Relaxed structures from a DFT study of an O vacancy in amorphous In-Ga-Zn oxide (In:Ga:Zn = 1:1:2)

They can include metastable forms and reference structures, such as a clean host or a free molecule. Learned potentials proposed many of the starting structures, and made any amorphous part.

A periodic cell (Ga18In18O89Zn36), relaxed in r2SCAN:
161
Lattice="12.8336 0 0 0 12.8336 0 0 0 12.8336" pbc="T T T"
O 2.226 12.629 0.036
O 11.461 5.388 0.128
O 3.045 7.2 0.128
Zn 4.875 7.948 0.082
O 7.798 9.359 0.065
Zn 5.734 12.426 0.101
O 8.084 5.917 0.16
Zn 11.852 1.706 0.585
O 7.63 12.715 0.705
Zn 8.078 7.624 1.023
Ga 8.328 1.658 1.143
O 12.48 12.72 1.12
O 3.614 2.146 1.165
O 0.637 7.142 1.174
O 10.091 7.849 1.242
O 1.639 10.065 1.294
Zn 3.097 11.255 1.332
Ga 2.113 1.103 1.411
O 10.147 1.418 1.43
O 0.791 2.422 1.422
O 9.928 10.676 1.379
Zn 7.919 10.811 1.413
O 5.509 4.586 1.509
Ga 2.228 6.29 1.592
O 4.907 11.579 1.601
In 11.611 6.538 1.923
O 5.376 7.808 1.9
Zn 3.995 3.627 2.338
In 10.803 12.39 2.252
Zn 10.362 9.211 2.622
O 7.91 2.191 2.849
O 2.48 4.865 2.754
In 6.189 5.996 2.823
Zn 1.083 8.916 2.816
O 2.5 0.034 2.91
Zn 0.812 3.739 2.899
O 7.871 7.167 2.886
O 2.568 7.596 3.076
O 7.103 10.579 3.139
O 12.036 8.475 3.184
O 12.189 5.095 3.264
Ga 4.339 8.198 3.348
Ga 5.386 11.187 3.339
Zn 1.061 11.91 3.689
O 9.268 12.473 3.666
Zn 6.495 2.847 3.874
O 12.1 12.426 3.905
O 4.198 9.912 3.953
O 4.629 2.745 4.051
Zn 3.746 0.878 4.22
O 4.805 6.637 4.35
O 9.356 9.403 4.297
Ga 8.438 11.001 4.339
In 9.23 1.611 4.413
O 7.012 4.757 4.444
O 1.103 10.142 4.444
Ga 8.386 7.83 4.492
O 5.366 12.58 4.561
O 0.246 3.013 4.665
O 9.968 3.611 4.7
Ga 11.738 4.243 4.854
O 9.678 6.538 4.913
Zn 12.031 9.464 4.862
In 2.647 6.334 4.958
Ga 8.763 4.948 5.067
Zn 2.749 9.9 5.458
O 7.385 1.685 5.599
Ga 11.712 12.569 5.693
O 7.104 7.702 5.778
O 2.95 1.503 5.855
Ga 6.578 0.032 5.958
O 10.441 1.024 6.012
O 7.834 11.495 5.995
Zn 1.126 2.111 6.108
O 11.192 10.823 6.118
In 4.244 3.011 6.231
In 5.973 5.861 6.227
O 3.152 8.145 6.173
O 3.718 5.069 6.309
Ga 0.426 6.643 6.345
O 11.987 8.052 6.265
O 0.411 0.295 6.544
O 11.896 5.182 6.508
Zn 10.456 6.839 6.64
O 2.933 11.448 6.682
O 8.299 4.942 6.848
Zn 7.699 2.95 7.059
O 5.971 3.81 7.112
Zn 7.065 9.09 7.134
Zn 9.465 11.171 7.18
O 5.3 9.757 7.444
Zn 12.074 9.62 7.486
Ga 4.231 8.237 7.642
O 5.715 12.731 7.586
O 1.357 3.373 7.704
O 8.824 9.45 7.692
Ga 4.447 11.367 7.665
Ga 1.463 12.104 7.666
Zn 10.408 1.495 7.909
Zn 2.793 4.693 7.998
O 5.486 6.93 8.006
Zn 12.506 4.118 8.215
O 0.655 6.862 8.194
O 0.725 10.551 8.217
O 3.879 2.964 8.434
O 10.176 12.421 8.441
O 8.981 2.77 8.486
O 9.998 6.72 8.502
In 8.945 4.941 8.858
O 11.782 2.355 8.979
Zn 2.238 2.256 9.111
O 1.686 0.356 9.201
O 3.218 8.517 9.178
In 5.604 3.607 9.304
O 11.481 9.12 9.275
Ga 1.97 7.209 9.415
In 9.306 8.726 9.537
O 4.086 11.613 9.486
O 2.958 5.671 9.625
O 6.678 1.854 9.73
In 11.806 7.057 9.689
In 5.786 0.02 9.812
O 7.063 5.012 9.826
Zn 6.212 6.838 9.874
O 12.319 5.038 10.003
Zn 0.172 10.244 10.043
Zn 12.815 1.064 10.069
O 7.26 8.499 10.059
Ga 10.499 12.081 10.184
Zn 3.584 9.967 10.467
In 8.5 2.347 10.628
Zn 11.367 3.466 10.671
O 12.271 12.093 10.713
O 9.595 4.203 10.776
Zn 2.821 0.089 10.923
O 0.828 7.327 10.9
O 9.585 10.621 10.956
O 9.575 0.624 11.088
O 2.441 2.137 11.063
O 10.162 7.544 11.136
O 6.792 11.496 11.076
O 1.797 10.243 11.223
O 4.929 3.827 11.389
Ga 6.698 9.645 11.375
O 4.722 0.486 11.595
In 3.57 5.497 11.602
O 12.441 2.257 11.683
O 5.432 6.486 11.664
O 4.92 9.507 11.799
Zn 0.21 5.628 11.931
Zn 8.456 12.098 11.858
Zn 9.773 5.758 12.118
Zn 4.143 2.253 12.152
Zn 1.298 3.033 12.344
O 12.296 9.622 12.297
In 6.593 4.649 12.476
In 10.287 9.248 12.476
O 7.694 2.712 12.586
O 1.869 4.846 12.634
In 1.337 8.568 12.557
In 0.452 11.436 12.626

A periodic cell (Ga18In18O89Zn36), relaxed in HSE06:
161
Lattice="12.8336 0 0 0 12.8336 0 0 0 12.8336" pbc="T T T"
O 2.228 12.615 0.039
O 11.467 5.409 0.118
O 8.079 5.909 0.138
O 3.026 7.18 0.124
Zn 4.857 7.937 0.072
O 7.78 9.357 0.066
Zn 5.703 12.575 0.25
Zn 11.875 1.677 0.565
O 7.619 12.72 0.697
Zn 8.092 7.607 1.014
Ga 8.345 1.663 1.142
O 12.459 12.688 1.103
O 3.659 2.117 1.151
O 0.651 7.148 1.193
O 10.096 7.844 1.247
O 1.66 10.04 1.283
Zn 3.088 11.256 1.343
Ga 2.145 1.101 1.405
O 10.154 1.404 1.398
O 0.817 2.402 1.387
O 9.913 10.668 1.393
Zn 7.906 10.796 1.416
O 5.561 4.569 1.556
Ga 2.248 6.339 1.631
O 4.885 11.611 1.66
In 11.624 6.543 1.903
O 5.329 7.781 1.903
In 10.787 12.387 2.236
Zn 4.006 3.619 2.318
Zn 10.351 9.202 2.634
O 2.483 4.845 2.67
O 7.92 2.178 2.849
In 6.178 6.013 2.847
Zn 1.076 8.936 2.816
O 2.487 0.063 2.928
Zn 0.81 3.746 2.857
O 7.834 7.201 2.888
O 2.565 7.6 3.116
O 12.177 5.095 3.234
O 12.034 8.489 3.186
O 7.097 10.611 3.15
Ga 4.336 8.202 3.363
Ga 5.385 11.197 3.381
Zn 1.043 11.946 3.711
O 9.27 12.487 3.661
Zn 6.51 2.878 3.859
O 12.068 12.404 3.89
O 4.644 2.76 4.049
O 4.212 9.908 3.972
Zn 3.756 0.897 4.234
O 9.326 9.409 4.295
Ga 8.44 11.02 4.34
In 9.219 1.607 4.426
O 4.801 6.652 4.371
O 1.114 10.162 4.444
O 7.018 4.779 4.452
Ga 8.371 7.834 4.496
O 0.253 3.023 4.632
O 5.361 12.584 4.599
O 9.969 3.609 4.669
Ga 11.739 4.24 4.819
O 9.658 6.544 4.912
Zn 12.051 9.465 4.87
In 2.65 6.399 5.032
Ga 8.772 4.945 5.062
Zn 2.756 9.928 5.465
O 7.385 1.689 5.608
Ga 11.691 12.564 5.678
O 7.108 7.683 5.795
O 2.972 1.549 5.862
Ga 6.579 0.042 5.985
O 10.439 1.028 6.011
O 7.853 11.534 5.99
Zn 1.133 2.122 6.078
O 11.176 10.824 6.118
In 4.255 3.055 6.216
In 5.959 5.881 6.235
O 3.166 8.179 6.2
O 3.726 5.097 6.321
O 11.977 8.049 6.267
Ga 0.404 6.641 6.354
O 0.429 0.278 6.467
O 11.903 5.178 6.474
Zn 10.447 6.823 6.64
O 2.947 11.46 6.703
O 8.36 4.906 6.847
Zn 7.701 2.966 7.052
O 5.975 3.845 7.103
Zn 7.042 9.005 7.218
Zn 9.441 11.162 7.196
Zn 12.045 9.622 7.49
O 5.298 9.777 7.504
Ga 1.447 12.108 7.632
O 5.723 12.732 7.615
O 1.365 3.371 7.696
Ga 4.227 8.265 7.675
O 8.799 9.45 7.736
Ga 4.446 11.387 7.701
Zn 10.376 1.477 7.919
Zn 2.788 4.694 8.008
O 5.516 6.984 8.002
Zn 12.512 4.106 8.201
O 0.643 6.859 8.197
O 0.709 10.562 8.186
O 3.899 2.997 8.425
O 8.954 2.751 8.506
O 9.997 6.701 8.51
O 10.177 12.403 8.459
In 8.95 4.924 8.861
O 11.777 2.346 8.952
Zn 2.278 2.216 9.062
O 1.66 0.355 9.161
O 3.191 8.528 9.188
In 5.619 3.598 9.306
O 11.486 9.112 9.283
Ga 1.951 7.216 9.417
O 4.067 11.649 9.521
O 2.973 5.706 9.61
In 9.315 8.732 9.562
In 11.795 7.054 9.685
In 5.812 0.001 9.839
O 6.66 1.851 9.761
O 7.064 5.007 9.787
Zn 6.228 6.821 9.893
Zn 12.805 1.046 10.043
O 12.295 5.038 9.979
Zn 0.184 10.264 10.015
O 7.281 8.465 10.078
Ga 10.488 12.073 10.203
Zn 3.58 9.967 10.482
In 8.485 2.34 10.637
Zn 11.365 3.45 10.636
O 12.264 12.08 10.715
O 9.589 4.18 10.769
Zn 2.847 0.067 10.912
O 0.809 7.33 10.895
O 6.869 11.439 10.929
O 2.471 2.08 11.029
O 9.61 10.604 10.982
O 9.546 0.614 11.083
O 10.172 7.553 11.139
O 1.779 10.231 11.226
O 4.943 3.834 11.39
Ga 6.704 9.639 11.36
O 4.77 0.471 11.626
In 3.564 5.491 11.581
O 12.437 2.24 11.654
O 5.419 6.462 11.676
O 4.931 9.494 11.787
Zn 8.424 12.081 11.843
Zn 0.209 5.607 11.903
Zn 4.15 2.249 12.121
Zn 9.774 5.745 12.107
Zn 1.306 2.99 12.289
O 12.297 9.616 12.356
In 6.582 4.64 12.513
O 1.861 4.8 12.519
In 10.3 9.243 12.492
O 7.694 2.715 12.595
In 1.316 8.554 12.555
In 0.457 11.421 12.626
